Relaxed point defects in Ba3InN (Pm-3m)

Each is one defect in a periodic cell, named by the atoms that it adds and removes. Nearby atoms may have rearranged, and its site needn't be the most stable one. Unless it was free, the lattice is the bulk crystal's, which may come from another functional.

One N vacancy (Ba30In10N9, net moment 0.5 μB), relaxed in r2SCAN:
49
Lattice="-5.6292 0 -11.0693 -5.6292 11.2584 0 -5.6292 28.1459 -11.0693" pbc="T T T"
N -13.84 30.876 -19.463
Ba -11.426 30.973 -19.439
Ba -14.127 33.87 -19.353
Ba -11.414 25.294 -19.342
Ba -8.427 19.723 -16.556
In -11.236 22.531 -16.596
In -11.21 28.132 -16.645
Ba -14.052 36.6 -16.575
Ba -8.424 14.15 -16.491
Ba -8.424 11.213 -13.906
N -8.187 19.545 -13.863
Ba -8.465 22.521 -13.864
Ba -11.207 25.319 -13.895
Ba -11.264 30.998 -13.862
Ba -11.32 36.536 -13.905
Ba -8.403 17.005 -13.778
Ba -11.302 19.688 -13.849
N -8.283 25.132 -13.812
N -8.253 13.848 -13.69
Ba -8.417 28.133 -13.703
Ba -8.327 13.985 -11.288
Ba -8.514 8.337 -11.204
In -11.218 16.874 -11.084
Ba -8.389 19.797 -11.103
Ba -8.387 25.247 -11.136
In -5.622 28.089 -11.053
Ba -8.503 31.047 -11.09
In -11.231 22.476 -11.028
In -5.629 22.517 -11.043
In -11.18 28.115 -11.042
Ba -5.614 8.36 -8.389
Ba -8.418 10.874 -8.389
Ba -8.324 17.05 -8.352
N -8.269 8.428 -8.325
Ba -5.278 14.01 -8.28
N -8.233 19.453 -8.313
Ba -5.62 19.758 -8.258
Ba -8.43 28.243 -8.33
Ba -8.409 22.482 -8.182
N -8.454 25.145 -8.173
In -5.591 5.581 -5.626
In -5.622 11.238 -5.571
In -5.578 16.835 -5.561
Ba -2.851 8.428 -5.52
Ba -2.72 2.666 -5.336
N -2.6 2.602 -2.913
Ba -2.798 5.642 -2.875
N -2.603 8.222 -2.816
Ba -5.616 14.053 -2.673
